Relaxed surfaces of MnSO5 (C2/c)

Miller indices refer to the conventional cell with roughly a = 6.1 Å, b = 7.9 Å, c = 6.7 Å, beta = 113.0°. A slab's termination, or an adsorbate's site, needn't be the most stable one. Unless it was free, the lattice is the bulk crystal's, which may come from another functional.

A (110) slab (12 Mn, 60 O and 12 S atoms), relaxed in r2SCAN+rVV10+U:
84
Lattice="6.6981 0 0 2.7008 9.7531 0 0 0 29.3769" pbc="T T F"
O 4.745 4.543 6.977
O 6.105 9.413 6.971
S 5.071 4.285 8.332
S 6.426 9.162 8.328
O 5.396 2.813 8.495
O 6.752 7.689 8.497
O 4.99 0.141 8.735
O 6.337 5.016 8.738
O 3.993 4.607 9.31
O 5.346 9.484 9.302
O 0.46 1.151 9.424
O 1.81 6.025 9.424
Mn 5.399 1.554 9.917
Mn 6.747 6.431 9.918
Mn 2.066 1.454 10.017
Mn 3.415 6.33 10.02
O 3.723 1.927 10.322
O 5.073 6.807 10.321
O 1.515 3.314 10.539
O 2.864 8.188 10.538
O 5.922 2.889 11.259
O 7.272 7.765 11.261
O 5.502 0.248 11.395
O 6.852 5.125 11.396
S 7.155 3.679 11.498
S 8.505 8.555 11.498
O 1.681 0.687 11.894
O 3.031 5.563 11.895
O 0.971 3.461 12.868
O 2.322 8.337 12.868
S 2.293 0.76 13.211
O 3.362 1.796 13.188
S 3.644 5.636 13.211
O 4.713 6.672 13.188
O 4.278 4.336 13.525
O 5.628 9.213 13.525
O 1.269 1.063 14.244
O 2.62 5.939 14.244
O 5.681 2.337 14.289
O 7.031 7.214 14.29
Mn 3.997 2.832 14.688
Mn 7.346 2.832 14.688
Mn 5.348 7.708 14.688
Mn 8.697 7.708 14.688
O 2.314 3.326 15.088
O 6.726 4.601 15.133
O 3.664 8.202 15.087
O 8.076 9.477 15.133
O 3.717 1.327 15.852
O 5.067 6.204 15.852
S 4.351 0.027 16.166
O 4.633 3.868 16.189
S 5.701 4.903 16.166
O 5.983 8.744 16.188
O 7.024 2.202 16.509
O 8.374 7.079 16.509
O 4.964 0.1 17.482
O 6.314 4.976 17.483
S 0.839 1.984 17.879
S 2.19 6.862 17.879
O 1.143 0.538 17.981
O 2.492 5.415 17.981
O 2.072 2.774 18.118
O 3.423 7.652 18.116
O 6.48 2.35 18.838
O 7.832 7.228 18.839
O 4.271 3.736 19.055
O 5.622 8.61 19.056
Mn 5.928 4.209 19.36
Mn 7.28 9.086 19.357
Mn 2.595 4.109 19.46
Mn 3.949 8.986 19.459
O 7.535 4.513 19.953
O 8.886 9.391 19.952
O 4.001 1.057 20.067
O 5.35 5.932 20.075
O 1.657 0.647 20.639
O 3.004 5.522 20.642
O 2.599 2.85 20.882
O 3.943 7.728 20.88
S 2.923 1.378 21.045
S 4.269 6.255 21.049
O 3.249 1.12 22.4
O 4.591 6.003 22.406

A (11-1) slab (12 Mn, 60 O and 12 S atoms), relaxed in r2SCAN+rVV10+U with the first 28 atoms held:
84
Lattice="7.0521 0 0 3.7967 9.5823 0 0 0 27.4634" pbc="T T F"
O 2.691 4.537 11.651
O 8.116 9.328 11.651
O 4.91 2.859 11.841
O 3.283 7.65 11.841
O 0.793 0.097 11.899
O 6.217 4.888 11.899
O 7.295 2.743 12.006
O 5.668 7.534 12.006
S 6.103 3.508 12.421
S 4.475 8.299 12.421
Mn 1.628 1.613 12.774
Mn 7.052 6.405 12.774
S 2.577 4.51 13.127
S 8.001 9.301 13.127
O 3.012 0.484 13.543
O 8.436 5.275 13.543
O 2.462 3.13 13.65
O 7.887 7.921 13.65
O 5.397 0.368 13.708
O 3.769 5.159 13.708
O 5.988 3.481 13.897
O 4.361 8.272 13.897
O 0.679 1.31 14.248
O 6.103 6.101 14.248
Mn 6.781 0.025 15.03
Mn 5.154 4.816 15.03
O 4.205 3.531 15.812
O 9.629 8.322 15.812
O 3.469 1.471 7.144
O 7.987 3.274 7.125
O 8.894 6.262 7.144
O 6.36 8.065 7.125
O 4.867 3.404 7.47
O 10.292 8.195 7.47
O 5.832 1.186 7.587
O 4.205 5.977 7.587
S 4.579 1.964 7.872
S 2.951 6.755 7.872
Mn 0.032 0.061 8.488
S 8.027 3.071 8.529
Mn 5.457 4.852 8.488
S 6.399 7.862 8.529
O 0.988 1.63 8.975
O 6.412 6.421 8.975
O 2.238 3.64 9.134
O 7.662 8.431 9.134
O 6.881 3.764 9.234
O 5.254 8.556 9.234
O 4.404 1.947 9.37
O 2.776 6.739 9.37
O 4.51 4.63 9.861
O 9.935 9.422 9.861
Mn 3.494 3.186 10.483
Mn 8.919 7.977 10.483
O 2.569 1.93 11.272
O 7.993 6.721 11.272
O 6.081 1.378 16.254
O 6.558 4.392 16.286
O 4.453 6.169 16.254
O 4.931 9.183 16.286
O 2.203 1.777 16.446
O 7.628 6.568 16.446
O 1.878 4.529 16.557
O 7.302 9.321 16.557
S 2.247 0.386 16.856
S 7.671 5.177 16.856
Mn 3.334 3.296 17.317
Mn 8.759 8.087 17.317
S 5.913 1.347 17.725
S 4.285 6.139 17.725
O 4.653 1.952 18.115
O 3.025 6.743 18.115
O 6.057 0.004 18.282
O 6.992 2.234 18.331
O 4.429 4.795 18.282
O 5.365 7.025 18.331
O 2.053 0.329 18.385
O 7.478 5.12 18.385
O 2.406 3.041 18.98
O 7.831 7.832 18.98
Mn 1.403 1.759 19.323
Mn 6.827 6.55 19.323
O 1.22 1.483 20.834
O 6.644 6.274 20.834

A (100) slab (8 Mn, 40 O and 8 S atoms), relaxed in r2SCAN+rVV10+U:
56
Lattice="6.6981 0 0 0 7.8339 0 0 0 25.074" pbc="T T F"
O 3.278 0.481 7.006
O 6.496 7.295 7.087
O 4.96 2.098 7.62
O 1.595 5.754 7.578
O 0.48 3.37 7.702
O 3.948 4.452 7.75
S 3.76 1.291 8.064
Mn 2.234 4.015 8.098
S 0.407 6.51 8.098
Mn 5.618 3.772 8.276
O 2.739 2.236 8.629
O 6.152 5.535 8.761
O 4.283 0.459 9.212
O 0.963 7.358 9.22
O 5.052 3.478 10.09
O 1.78 4.362 10.126
O 0.008 1.775 10.427
O 3.376 6.099 10.465
Mn 0.652 0.005 11.015
Mn 3.993 0.008 11.017
O 2.337 0.649 11.049
O 5.662 7.221 11.048
S 5.661 2.576 11.108
S 2.318 5.275 11.123
O 4.596 1.733 11.688
O 1.253 6.142 11.699
O 6.267 3.41 12.156
O 2.949 4.504 12.215
O 0.346 0.587 12.859
O 3.727 7.327 12.918
O 2.042 2.225 13.375
O 5.398 5.65 13.386
S 0.977 1.358 13.951
O 4.331 3.304 14.026
O 0.958 4.566 14.025
S 4.332 6.492 13.966
Mn 2.644 3.922 14.059
Mn 6 3.925 14.057
O 6.618 2.182 14.609
O 3.287 5.692 14.647
O 1.515 0.445 14.948
O 4.941 7.395 14.984
O 2.332 3.441 15.854
O 5.71 4.376 15.862
O 3.841 1.618 16.312
O 0.556 6.153 16.445
Mn 4.375 7.688 16.798
Mn 1.062 0.098 16.976
S 2.888 2.593 16.976
S 6.233 5.208 17.01
O 6.046 0.535 17.324
O 2.815 7.287 17.372
O 1.7 1.837 17.496
O 5.033 6.015 17.454
O 3.497 3.378 17.987
O 0.017 4.398 18.068

A (110) slab (20 Mn, 100 O and 20 S atoms), relaxed in r2SCAN+rVV10+U with the first 52 atoms held:
140
Lattice="6.6981 0 0 2.7008 9.7531 0 0 0 38.71" pbc="T T F"
O 2.323 3.314 15.046
O 3.673 8.19 15.046
O 6.744 4.589 15.247
O 8.094 9.465 15.247
O 3.729 1.334 15.9
O 5.079 6.211 15.9
S 4.321 0.02 16.22
O 4.6 3.876 16.208
S 5.672 4.897 16.22
O 5.95 8.752 16.208
O 7.078 2.107 16.473
O 8.428 6.983 16.473
O 4.914 0.096 17.57
O 6.265 4.972 17.57
S 0.972 2.182 17.823
O 2.044 3.203 17.836
S 2.323 7.059 17.823
O 3.395 8.08 17.836
O 1.565 0.868 18.143
O 2.916 5.745 18.143
O 6.599 2.49 18.797
O 7.949 7.367 18.797
O 4.321 3.765 18.997
O 5.672 8.642 18.997
Mn 2.647 4.247 19.355
Mn 5.996 4.247 19.355
Mn 3.997 9.124 19.355
Mn 7.346 9.124 19.355
O 7.671 4.729 19.712
O 9.021 9.606 19.712
O 4.043 1.128 19.913
O 5.393 6.004 19.913
O 2.378 2.75 20.567
O 3.729 7.627 20.567
O 1.899 0.415 20.874
S 2.971 1.436 20.887
O 3.25 5.292 20.874
S 4.321 6.313 20.887
O 5.727 3.523 21.14
O 7.078 8.399 21.14
O 3.564 1.512 22.237
O 4.914 6.388 22.237
S 6.32 3.598 22.49
O 7.392 4.619 22.502
S 7.671 8.475 22.49
O 8.742 9.496 22.502
O 6.913 2.284 22.81
O 8.263 7.16 22.81
O 5.248 3.906 23.463
O 6.599 8.783 23.463
O 1.621 0.305 23.664
O 2.971 5.181 23.664
O 4.767 4.567 6.946
O 6.119 9.442 6.945
S 5.081 4.309 8.304
S 6.433 9.185 8.304
O 5.397 2.834 8.47
O 6.75 7.71 8.47
O 4.998 0.156 8.72
O 6.347 5.033 8.721
O 3.996 4.635 9.273
O 5.347 9.512 9.271
O 0.463 1.176 9.416
O 1.813 6.052 9.415
Mn 5.406 1.577 9.893
Mn 6.755 6.454 9.894
Mn 2.073 1.478 9.997
Mn 3.423 6.354 9.998
O 3.727 1.952 10.299
O 5.077 6.83 10.299
O 1.523 3.329 10.546
O 2.873 8.205 10.547
O 5.919 2.918 11.236
O 7.269 7.794 11.236
O 5.508 0.275 11.377
O 6.858 5.152 11.377
S 7.152 3.704 11.488
S 8.502 8.581 11.488
O 1.718 0.669 11.871
O 3.069 5.545 11.871
O 7.639 3.497 12.869
O 8.99 8.374 12.869
S 2.305 0.756 13.196
O 3.376 1.792 13.185
S 3.656 5.633 13.197
O 4.726 6.669 13.185
O 4.297 4.341 13.539
O 5.648 9.217 13.539
O 1.261 1.066 14.206
O 2.611 5.942 14.206
O 5.669 2.338 14.311
O 7.019 7.214 14.311
Mn 3.996 2.829 14.685
Mn 7.343 2.827 14.674
Mn 5.346 7.706 14.685
Mn 8.693 7.703 14.674
Mn 3.299 0.792 24.036
Mn 6.646 0.789 24.025
Mn 4.649 5.668 24.036
Mn 7.996 5.666 24.025
O 4.973 1.28 24.399
O 6.323 6.157 24.399
O 2.683 2.553 24.504
O 4.033 7.429 24.504
O 7.695 4.154 25.171
O 9.045 9.031 25.171
O 0.567 1.826 25.525
S 1.638 2.862 25.513
O 1.918 6.703 25.525
S 2.989 7.739 25.514
O 3.002 0.121 25.841
O 4.353 4.998 25.841
O 2.225 2.95 26.839
O 3.575 7.826 26.839
S 4.84 4.791 27.222
S 6.191 9.667 27.222
O 5.134 3.343 27.333
O 6.484 8.22 27.333
O 4.723 0.7 27.474
O 6.073 5.577 27.474
O 2.421 0.29 28.163
O 3.771 5.166 28.164
O 6.914 1.665 28.411
O 8.265 6.543 28.411
Mn 1.871 2.141 28.712
Mn 3.221 7.017 28.713
Mn 5.237 2.041 28.816
Mn 6.586 6.918 28.817
O 3.48 2.443 29.295
O 4.831 7.319 29.294
O 1.298 3.86 29.437
O 2.647 8.736 29.439
O 5.645 3.462 29.988
O 6.994 8.339 29.99
O 5.242 0.785 30.24
O 6.595 5.661 30.24
S 6.911 4.186 30.406
S 8.26 9.063 30.406
O 7.225 3.928 31.764
O 8.573 8.806 31.765

A (11-1) slab (20 Mn, 100 O and 20 S atoms), relaxed in r2SCAN+rVV10+U with the first 54 atoms held:
140
Lattice="7.0521 0 0 3.7967 9.5823 0 0 0 36.486" pbc="T T F"
O 5.988 3.481 13.897
O 4.361 8.272 13.897
O 0.679 1.31 14.248
O 6.103 6.101 14.248
Mn 6.781 0.025 15.03
Mn 5.154 4.816 15.03
O 4.205 3.531 15.812
O 9.629 8.322 15.812
O 5.947 1.359 16.163
O 4.319 6.151 16.163
O 2.421 1.711 16.41
O 6.538 4.472 16.352
O 7.845 6.502 16.41
O 4.91 9.264 16.352
O 1.871 4.356 16.517
O 7.295 9.147 16.517
S 2.306 0.33 16.933
S 7.731 5.122 16.933
Mn 3.255 3.227 17.285
Mn 8.68 8.018 17.285
S 5.832 1.332 17.638
S 4.205 6.123 17.638
O 4.64 2.097 18.054
O 3.012 6.889 18.054
O 7.025 1.981 18.219
O 4.09 4.743 18.161
O 5.397 6.772 18.219
O 9.514 9.534 18.161
O 2.192 0.303 18.408
O 7.616 5.094 18.408
O 2.306 2.923 18.759
O 7.731 7.714 18.759
Mn 1.357 1.638 19.541
Mn 6.781 6.429 19.541
O 0.408 0.353 20.323
O 5.832 5.144 20.323
O 7.574 2.973 20.674
O 5.947 7.764 20.674
O 2.741 1.295 20.863
O 4.048 3.324 20.921
O 8.166 6.086 20.863
O 9.473 8.115 20.921
O 5.126 1.178 21.028
O 3.499 5.97 21.028
S 3.934 1.944 21.444
S 9.358 6.735 21.444
Mn 6.511 0.049 21.797
Mn 4.883 4.84 21.797
S 7.46 2.945 22.15
S 5.832 7.737 22.15
O 6.267 3.711 22.565
O 4.64 8.502 22.565
O 7.345 1.565 22.672
O 5.718 6.356 22.672
O 3.458 1.479 7.144
O 7.973 3.286 7.118
O 8.883 6.27 7.144
O 6.345 8.077 7.118
O 4.853 3.414 7.471
O 10.277 8.205 7.471
O 5.821 1.197 7.589
O 4.194 5.988 7.589
S 4.566 1.974 7.873
S 2.939 6.765 7.873
Mn 7.073 0.07 8.488
S 8.016 3.08 8.521
Mn 5.446 4.861 8.488
S 6.388 7.871 8.521
O 0.983 1.639 8.965
O 6.407 6.43 8.965
O 2.228 3.652 9.122
O 7.652 8.443 9.122
O 6.87 3.769 9.231
O 5.243 8.56 9.231
O 4.39 1.959 9.371
O 2.762 6.75 9.371
O 4.502 4.643 9.864
O 9.927 9.434 9.864
Mn 3.473 3.199 10.475
Mn 8.897 7.99 10.475
O 2.549 1.946 11.265
O 7.973 6.738 11.265
O 2.659 4.549 11.64
O 8.083 9.341 11.64
O 4.883 2.885 11.848
O 3.255 7.676 11.848
O 0.822 0.09 11.908
O 6.246 4.881 11.908
O 7.264 2.705 12.005
O 5.636 7.496 12.005
S 6.088 3.498 12.42
S 4.461 8.289 12.42
Mn 1.613 1.617 12.773
Mn 7.037 6.408 12.773
S 2.568 4.526 13.114
S 7.992 9.317 13.114
O 3.027 0.531 13.545
O 8.451 5.322 13.545
O 2.428 3.149 13.641
O 7.853 7.94 13.641
O 5.406 0.359 13.69
O 3.778 5.15 13.69
O 1.59 3.594 22.752
O 7.014 8.385 22.752
O 3.812 1.909 22.918
O 9.236 6.7 22.918
O 3.928 4.528 23.261
O 9.352 9.319 23.261
Mn 3.007 3.24 24.064
Mn 8.432 8.031 24.064
O 2.069 1.94 24.848
O 7.493 6.731 24.848
O 4.424 2.809 25.296
O 2.313 4.587 25.293
O 9.848 7.601 25.296
O 7.737 9.378 25.293
O 7.108 0.199 25.469
O 5.48 4.99 25.469
O 6.791 2.955 25.584
O 5.164 7.746 25.584
S 5.529 3.599 25.878
S 3.902 8.39 25.877
Mn 1.19 1.713 26.348
Mn 6.615 6.504 26.348
S 2.138 4.554 26.763
S 7.563 9.345 26.763
O 2.503 0.363 27.15
O 7.927 5.154 27.15
O 2.286 3.21 27.317
O 7.71 8.001 27.317
O 4.841 0.653 27.374
O 5.327 3.538 27.404
O 3.213 5.444 27.374
O 3.699 8.329 27.404
O 7.309 1.458 28.008
O 5.681 6.249 28.008
Mn 6.311 0.173 28.352
Mn 4.683 4.964 28.353
O 4.509 4.681 29.864
O 9.933 9.473 29.864
